Relaxed structures from a DFT study of these cases:
- Al (Fm-3m)
- pseudomorphic Al on Ta(100)

They can include metastable forms and reference structures, such as a clean host or a free molecule. Learned potentials proposed many of the starting structures, and made any amorphous part.

Whole layers (AlTa10), relaxed in r2SCAN+rVV10 with the first 2 atoms held:
11
Lattice="3.2942 0 0 0 3.2942 0 0 0 36.8" pbc="T T F"
Ta 0 0 2
Ta 1.647 1.647 3.647
Ta 0 0 5.258
Ta 1.647 1.647 6.944
Ta 0 0 8.593
Ta 1.647 1.647 10.233
Ta 0 0 11.88
Ta 1.647 1.647 13.572
Ta 0 0 15.189
Ta 1.647 1.647 16.781
Al 0 0 18.202

Whole layers (AlTa10), relaxed in PBEsol with the first 2 atoms held:
11
Lattice="3.2815 0 0 0 3.2815 0 0 0 36.6579" pbc="T T F"
Ta 0 0 1.992
Ta 1.641 1.641 3.633
Ta 0 0 5.237
Ta 1.641 1.641 6.915
Ta 0 0 8.553
Ta 1.641 1.641 10.187
Ta 0 0 11.825
Ta 1.641 1.641 13.506
Ta 0 0 15.113
Ta 1.641 1.641 16.693
Al 0 0 18.126

Whole layers (AlTa10), relaxed in rev-vdW-DF2 with the first 2 atoms held:
11
Lattice="3.3005 0 0 0 3.3005 0 0 0 36.8703" pbc="T T F"
Ta 0 0 2.004
Ta 1.65 1.65 3.654
Ta 0 0 5.269
Ta 1.65 1.65 6.956
Ta 0 0 8.603
Ta 1.65 1.65 10.248
Ta 0 0 11.894
Ta 1.65 1.65 13.585
Ta 0 0 15.202
Ta 1.65 1.65 16.793
Al 0 0 18.236

Whole layers (AlTa10), relaxed in RPBE with the first 2 atoms held:
11
Lattice="3.3392 0 0 0 3.3392 0 0 0 37.3027" pbc="T T F"
Ta 0 0 2.027
Ta 1.67 1.67 3.697
Ta 0 0 5.331
Ta 1.67 1.67 7.037
Ta 0 0 8.706
Ta 1.67 1.67 10.37
Ta 0 0 12.038
Ta 1.67 1.67 13.749
Ta 0 0 15.388
Ta 1.67 1.67 16.999
Al 0 0 18.434

Whole layers (Al2Ta10), relaxed in PBEsol with the first 2 atoms held:
12
Lattice="3.2815 0 0 0 3.2815 0 0 0 36.6579" pbc="T T F"
Ta 0 0 1.992
Ta 1.641 1.641 3.633
Ta 0 0 5.238
Ta 1.641 1.641 6.918
Ta 0 0 8.553
Ta 1.641 1.641 10.193
Ta 0 0 11.825
Ta 1.641 1.641 13.501
Ta 0 0 15.127
Ta 1.641 1.641 16.669
Al 0 0 18.181
Al 1.641 1.641 19.723

Whole layers (Al2Ta10), relaxed in rev-vdW-DF2 with the first 2 atoms held:
12
Lattice="3.3005 0 0 0 3.3005 0 0 0 36.8703" pbc="T T F"
Ta 0 0 2.004
Ta 1.65 1.65 3.654
Ta 0 0 5.271
Ta 1.65 1.65 6.96
Ta 0 0 8.604
Ta 1.65 1.65 10.254
Ta 0 0 11.895
Ta 1.65 1.65 13.58
Ta 0 0 15.216
Ta 1.65 1.65 16.767
Al 0 0 18.29
Al 1.651 1.651 19.871

Whole layers (Al2Ta10), relaxed in RPBE with the first 2 atoms held:
12
Lattice="3.3392 0 0 0 3.3392 0 0 0 37.3027" pbc="T T F"
Ta 0 0 2.027
Ta 1.67 1.67 3.697
Ta 0 0 5.332
Ta 1.67 1.67 7.038
Ta 0 0 8.705
Ta 1.67 1.67 10.374
Ta 0 0 12.036
Ta 1.67 1.67 13.742
Ta 0 0 15.4
Ta 1.67 1.67 16.963
Al 0 0 18.494
Al 1.67 1.67 20.049

Whole layers (Al2Ta10), relaxed in r2SCAN+rVV10 with the first 2 atoms held:
12
Lattice="3.2942 0 0 0 3.2942 0 0 0 36.8" pbc="T T F"
Ta 0 0 2
Ta 1.647 1.647 3.647
Ta 0 0 5.259
Ta 1.647 1.647 6.946
Ta 0 0 8.593
Ta 1.647 1.647 10.238
Ta 0 0 11.879
Ta 1.647 1.647 13.564
Ta 0 0 15.2
Ta 1.647 1.647 16.743
Al 0 0 18.255
Al 1.647 1.647 19.767

Whole layers (Al2Ta10), relaxed in r2SCAN+rVV10 with the first 2 atoms held:
12
Lattice="3.2942 0 0 0 3.2942 0 0 0 36.8" pbc="T T F"
Ta 0 0 2
Ta 1.647 1.647 3.647
Ta 0 0 5.258
Ta 1.647 1.647 6.946
Ta 0 0 8.593
Ta 1.647 1.647 10.236
Ta 0 0 11.879
Ta 1.647 1.647 13.571
Ta 0 0 15.199
Ta 1.647 1.647 16.755
Al 0 0 18.2
Al 1.647 0 20.308

Whole layers (Al2Ta10), relaxed in r2SCAN+rVV10 with the first 2 atoms held:
12
Lattice="3.2942 0 0 0 3.2942 0 0 0 36.8" pbc="T T F"
Ta 0 0 2
Ta 1.647 1.647 3.647
Ta 0 0 5.257
Ta 1.647 1.647 6.945
Ta 0 0 8.593
Ta 1.647 1.647 10.234
Ta 0 0 11.877
Ta 1.647 1.647 13.566
Ta 0 0 15.173
Ta 1.647 1.647 16.721
Al 0 1.647 18.931
Al 1.647 0 20.312

Whole layers (Al2Ta10), relaxed in r2SCAN+rVV10 with the first 2 atoms held:
12
Lattice="3.2942 0 0 0 3.2942 0 0 0 36.8" pbc="T T F"
Ta 0 0 2
Ta 1.647 1.647 3.647
Ta 0 0 5.256
Ta 1.647 1.647 6.946
Ta 0 0 8.593
Ta 1.647 1.647 10.234
Ta 0 0 11.876
Ta 1.647 1.647 13.565
Ta 0 0 15.182
Ta 1.647 1.647 16.72
Al 0 1.647 18.972
Al 1.647 1.647 21.124

Whole layers (Al3Ta10), relaxed in PBEsol with the first 2 atoms held:
13
Lattice="3.2815 0 0 0 3.2815 0 0 0 36.6579" pbc="T T F"
Ta 0 0 1.992
Ta 1.641 1.641 3.633
Ta 0 0 5.236
Ta 1.641 1.641 6.918
Ta 0 0 8.556
Ta 1.641 1.641 10.191
Ta 0 0 11.829
Ta 1.641 1.641 13.497
Ta 0 0 15.121
Ta 1.641 1.641 16.651
Al 0 0 18.158
Al 1.641 1.641 19.642
Al 0 0 21.18

Whole layers (Al3Ta10), relaxed in rev-vdW-DF2 with the first 2 atoms held:
13
Lattice="3.3005 0 0 0 3.3005 0 0 0 36.8703" pbc="T T F"
Ta 0 0 2.004
Ta 1.65 1.65 3.654
Ta 0 0 5.268
Ta 1.65 1.65 6.959
Ta 0 0 8.606
Ta 1.65 1.65 10.251
Ta 0 0 11.897
Ta 1.65 1.65 13.575
Ta 0 0 15.21
Ta 1.65 1.65 16.749
Al 0 0 18.262
Al 1.65 1.65 19.755
Al 3.3 3.3 21.321

Whole layers (Al3Ta10), relaxed in RPBE with the first 2 atoms held:
13
Lattice="3.3392 0 0 0 3.3392 0 0 0 37.3027" pbc="T T F"
Ta 0 0 2.027
Ta 1.67 1.67 3.697
Ta 0 0 5.33
Ta 1.67 1.67 7.04
Ta 0 0 8.709
Ta 1.67 1.67 10.374
Ta 0 0 12.041
Ta 1.67 1.67 13.738
Ta 0 0 15.396
Ta 1.67 1.67 16.944
Al 0 0 18.472
Al 1.67 1.67 19.965
Al 0 0 21.508

Whole layers (Al3Ta10), relaxed in r2SCAN+rVV10 with the first 2 atoms held:
13
Lattice="3.2942 0 0 0 3.2942 0 0 0 36.8" pbc="T T F"
Ta 0 0 2
Ta 1.647 1.647 3.647
Ta 0 0 5.257
Ta 1.647 1.647 6.947
Ta 0 0 8.597
Ta 1.647 1.647 10.238
Ta 0 0 11.884
Ta 1.647 1.647 13.562
Ta 0 0 15.194
Ta 1.647 1.647 16.723
Al 0 0 18.237
Al 1.647 1.647 19.703
Al 0 0 21.213

Whole layers (Al3Ta10), relaxed in r2SCAN+rVV10 with the first 2 atoms held:
13
Lattice="3.2942 0 0 0 3.2942 0 0 0 36.8" pbc="T T F"
Ta 0 0 2
Ta 1.647 1.647 3.647
Ta 0 0 5.258
Ta 1.647 1.647 6.947
Ta 0 0 8.595
Ta 1.647 1.647 10.239
Ta 0 0 11.884
Ta 1.647 1.647 13.567
Ta 0 0 15.201
Ta 1.647 1.647 16.734
Al 0 0 18.219
Al 1.647 1.647 19.687
Al 0 1.647 21.853

Whole layers (Al3Ta10), relaxed in r2SCAN+rVV10 with the first 2 atoms held:
13
Lattice="3.2942 0 0 0 3.2942 0 0 0 36.8" pbc="T T F"
Ta 0 0 2
Ta 1.647 1.647 3.647
Ta 0 0 5.257
Ta 1.647 1.647 6.946
Ta 0 0 8.594
Ta 1.647 1.647 10.234
Ta 0 0 11.879
Ta 1.647 1.647 13.569
Ta 0 0 15.193
Ta 1.647 1.647 16.732
Al 0 0 18.219
Al 1.647 0 20.367
Al 0 1.647 21.886

Whole layers (Al3Ta10), relaxed in r2SCAN+rVV10 with the first 2 atoms held:
13
Lattice="3.2942 0 0 0 3.2942 0 0 0 36.8" pbc="T T F"
Ta 0 0 2
Ta 1.647 1.647 3.647
Ta 0 0 5.257
Ta 1.647 1.647 6.946
Ta 0 0 8.594
Ta 1.647 1.647 10.236
Ta 0 0 11.882
Ta 1.647 1.647 13.568
Ta 0 0 15.196
Ta 1.647 1.647 16.75
Al 0 0 18.16
Al 1.647 0 20.217
Al 0 0 22.356

Whole layers (Al3Ta10), relaxed in r2SCAN+rVV10 with the first 2 atoms held:
13
Lattice="3.2942 0 0 0 3.2942 0 0 0 36.8" pbc="T T F"
Ta 0 0 2
Ta 1.647 1.647 3.647
Ta 0 0 5.257
Ta 1.647 1.647 6.945
Ta 0 0 8.592
Ta 1.647 1.647 10.233
Ta 0 0 11.879
Ta 1.647 1.647 13.571
Ta 0 0 15.183
Ta 1.647 1.647 16.723
Al 0 1.647 18.958
Al 1.647 0 20.403
Al 0 1.647 21.895

Whole layers (Al3Ta10), relaxed in r2SCAN+rVV10 with the first 2 atoms held:
13
Lattice="3.2942 0 0 0 3.2942 0 0 0 36.8" pbc="T T F"
Ta 0 0 2
Ta 1.647 1.647 3.647
Ta 0 0 5.257
Ta 1.647 1.647 6.946
Ta 0 0 8.591
Ta 1.647 1.647 10.232
Ta 0 0 11.877
Ta 1.647 1.647 13.57
Ta 0 0 15.183
Ta 1.647 1.647 16.726
Al 0 1.647 18.918
Al 1.647 0 20.275
Al 0 0 22.41

Whole layers (Al3Ta10), relaxed in r2SCAN+rVV10 with the first 2 atoms held:
13
Lattice="3.2942 0 0 0 3.2942 0 0 0 36.8" pbc="T T F"
Ta 0 0 2
Ta 1.647 1.647 3.647
Ta 0 0 5.258
Ta 1.647 1.647 6.946
Ta 0 0 8.592
Ta 1.647 1.647 10.235
Ta 0 0 11.88
Ta 1.647 1.647 13.575
Ta 0 0 15.189
Ta 1.647 1.647 16.71
Al 0 1.647 18.948
Al 1.647 1.647 21.063
Al 0 0 22.539

Whole layers (Al3Ta10), relaxed in r2SCAN+rVV10 with the first 2 atoms held:
13
Lattice="3.2942 0 0 0 3.2942 0 0 0 36.8" pbc="T T F"
Ta 0 0 2
Ta 1.647 1.647 3.647
Ta 0 0 5.258
Ta 1.647 1.647 6.945
Ta 0 0 8.592
Ta 1.647 1.647 10.237
Ta 0 0 11.881
Ta 1.647 1.647 13.57
Ta 0 0 15.183
Ta 1.647 1.647 16.712
Al 0 1.647 18.977
Al 1.647 1.647 21.093
Al 0 1.647 23.267

Whole layers (AlTa10), relaxed in r2SCAN+rVV10 with the first 2 atoms held:
11
Lattice="3.2942 0 0 0 3.2942 0 0 0 36.8" pbc="T T F"
Ta 0 0 2
Ta 1.647 1.647 3.647
Ta 0 0 5.257
Ta 1.647 1.647 6.953
Ta 0 0 8.591
Ta 1.647 1.647 10.225
Ta 0 0 11.892
Ta 1.647 1.647 13.531
Ta 0 0 15.133
Al 1.647 1.647 16.556
Ta 0 0 18.001

Whole layers (AlTa10), relaxed in PBEsol with the first 2 atoms held:
11
Lattice="3.2815 0 0 0 3.2815 0 0 0 36.6579" pbc="T T F"
Ta 0 0 1.992
Ta 1.641 1.641 3.633
Ta 0 0 5.235
Ta 1.641 1.641 6.923
Ta 0 0 8.553
Ta 1.641 1.641 10.179
Ta 0 0 11.839
Ta 1.641 1.641 13.471
Ta 0 0 15.07
Al 1.641 1.641 16.492
Ta 0 0 17.914

Whole layers (AlTa10), relaxed in rev-vdW-DF2 with the first 2 atoms held:
11
Lattice="3.3005 0 0 0 3.3005 0 0 0 36.8703" pbc="T T F"
Ta 0 0 2.004
Ta 1.65 1.65 3.654
Ta 0 0 5.268
Ta 1.65 1.65 6.964
Ta 0 0 8.603
Ta 1.65 1.65 10.239
Ta 0 0 11.907
Ta 1.65 1.65 13.55
Ta 0 0 15.16
Al 1.65 1.65 16.584
Ta 0 0 18.009

Whole layers (AlTa10), relaxed in RPBE with the first 2 atoms held:
11
Lattice="3.3392 0 0 0 3.3392 0 0 0 37.3027" pbc="T T F"
Ta 0 0 2.027
Ta 1.67 1.67 3.697
Ta 0 0 5.33
Ta 1.67 1.67 7.045
Ta 0 0 8.704
Ta 1.67 1.67 10.361
Ta 0 0 12.047
Ta 1.67 1.67 13.713
Ta 0 0 15.341
Al 1.67 1.67 16.77
Ta 0 0 18.207
